Relaxed structures: Fm-3m PaN(100) on I4/mcm Ni2B(211)

4 cells of PaN(100) on 2 of Ni2B(211), with [01-1] along [11-3]; the film is strained by +4.2% and +2.8% in the plane and −2.8% along its normal. The learned potential PET-MAD placed the film on the substrate, for up to three pairs of terminations. DFT then relaxed up to 6 Å on each side of the interface, with the rest of the substrate held and the rest of the film rigid, and the same atoms of each slab alone.

The interface (24 B, 20 N, 48 Ni and 20 Pa atoms), relaxed in r2SCAN+rVV10:
112
Lattice="3.2477 6.4157 0 -4.8799 6.4157 0 0 0 35.84" pbc="T T F"
B 0.878 3.022 6.866
B 0.062 9.438 6.866
Ni -1.167 6.128 6.982
Ni 2.897 6.128 6.982
Ni -1.158 3.356 7.096
Ni -1.974 9.772 7.096
Ni -3.115 7.631 7.159
Ni 0.948 7.631 7.159
B -0.218 1.644 7.441
B -1.034 8.059 7.441
Ni -3.213 4.943 7.472
Ni 0.851 4.943 7.472
B -2.205 6.392 8.633
B 1.859 6.392 8.633
Ni 0.771 2.978 8.869
Ni -0.045 9.394 8.869
Ni -1.217 4.588 9.114
Ni -4.193 6.729 9.112
Ni -0.129 6.729 9.112
Ni -2.033 11.004 9.114
Ni -1.283 1.928 9.436
Ni -2.099 8.344 9.436
B -3.251 4.933 9.567
B 0.813 4.933 9.567
B -0.297 3.385 10.59
B -1.113 9.8 10.59
Ni -2.226 6.353 10.731
Ni 1.838 6.353 10.731
Ni 0.68 1.579 11.074
Ni -2.306 3.708 11.053
Ni 1.758 3.708 11.053
Ni -0.136 7.995 11.074
Ni -0.22 5.339 11.383
Ni -1.036 11.754 11.383
B -1.357 1.885 11.542
B -2.173 8.3 11.542
B -3.256 6.791 12.516
B 0.808 6.791 12.516
Ni -0.319 3.343 12.695
Ni -1.144 9.751 12.688
Ni -0.408 0.684 12.986
Ni -2.304 4.98 13.011
Ni 1.733 4.963 13.022
Ni -1.223 7.115 13
Ni -3.205 8.743 13.35
Ni 0.867 8.747 13.342
B -1.045 11.697 13.447
B -0.245 5.288 13.483
B -1.341 3.786 14.441
B -2.185 10.165 14.475
Ni 0.743 6.774 14.642
Ni -3.317 6.771 14.657
Ni -0.433 1.97 14.973
Ni -1.232 8.373 15.012
Ni -0.131 10.498 14.966
Ni 0.68 4.152 15.069
Ni 2.753 5.715 15.112
Ni -1.307 5.741 15.192
B -3.253 8.711 15.463
B 0.766 8.685 15.542
B -4.369 7.035 16.495
B -0.289 7.133 16.488
Ni -1.383 3.747 16.551
Ni -2.222 10.164 16.588
Ni 1.71 7.439 16.943
Ni -3.327 5.328 16.999
B 2.662 5.661 17.019
Ni -2.301 7.522 16.991
B -1.291 5.726 17.149
Ni 0.555 2.513 17.196
Ni -0.191 9.118 17.401
Ni 0.681 5.174 17.53
Pa -1.438 4.129 19.305
Pa -4.539 6.023 19.328
Pa 0.17 7.365 19.332
Pa -2.907 9.193 19.314
N 0.978 5.037 19.54
N -0.522 9.762 19.494
N -0.516 1.924 19.649
N -2.26 6.838 19.719
N -2.987 9.11 21.749
N -1.36 4.259 21.751
Pa 1.069 5.087 21.825
N 0.253 7.494 21.758
Pa -0.551 9.897 21.833
N -1.359 12.31 21.757
Pa -0.552 1.876 21.866
Pa -2.183 6.691 21.878
N -0.557 1.884 24.253
Pa -1.371 4.29 24.253
N 1.067 5.092 24.253
N -2.185 6.696 24.253
Pa 0.253 7.498 24.253
Pa -2.999 9.102 24.253
N -0.561 9.904 24.253
Pa -1.375 12.31 24.253
Pa -0.572 1.88 26.645
Pa 1.052 5.088 26.645
Pa -2.2 6.692 26.645
Pa -0.576 9.9 26.645
N -1.4 4.297 26.724
N 0.224 7.505 26.724
N -3.028 9.109 26.724
N -1.404 12.317 26.724
N -0.756 1.899 29.033
Pa -1.393 4.29 28.963
N 0.868 5.107 29.033
N -2.384 6.711 29.033
Pa 0.231 7.497 28.963
Pa -3.021 9.101 28.963
N -0.76 9.919 29.033
Pa -1.397 12.309 28.963

The strained slab of Fm-3m PaN(100) alone (20 N and 20 Pa atoms), relaxed in r2SCAN+rVV10:
40
Lattice="3.2477 6.4157 0 -4.8799 6.4157 0 0 0 23.04" pbc="T T F"
N -0.596 2.034 6.678
N 1.026 5.24 6.678
N -2.227 6.843 6.679
N -0.599 10.053 6.679
Pa -1.396 4.429 6.772
Pa 0.228 7.637 6.772
Pa -3.026 9.241 6.772
Pa -1.4 12.448 6.772
Pa -0.57 2.021 9.129
N -1.376 4.425 9.079
Pa 1.054 5.229 9.128
Pa -2.198 6.833 9.128
N 0.248 7.633 9.079
N -3.004 9.237 9.079
Pa -0.574 10.04 9.128
N -1.38 12.444 9.079
N -0.561 2.02 11.518
Pa -1.375 4.426 11.518
N 1.063 5.228 11.518
N -2.189 6.832 11.518
Pa 0.249 7.634 11.518
Pa -3.003 9.238 11.518
N -0.565 10.04 11.518
Pa -1.379 12.446 11.518
Pa -0.576 2.016 13.91
Pa 1.048 5.224 13.91
Pa -2.204 6.828 13.91
Pa -0.58 10.036 13.91
N -1.405 4.434 13.989
N 0.219 7.641 13.989
N -3.033 9.245 13.989
N -1.409 12.453 13.989
Pa -1.397 4.426 16.229
Pa 0.227 7.633 16.229
Pa -3.025 9.238 16.229
Pa -1.401 12.445 16.229
N -0.761 2.036 16.299
N 0.863 5.243 16.299
N -2.389 6.847 16.299
N -0.765 10.055 16.299
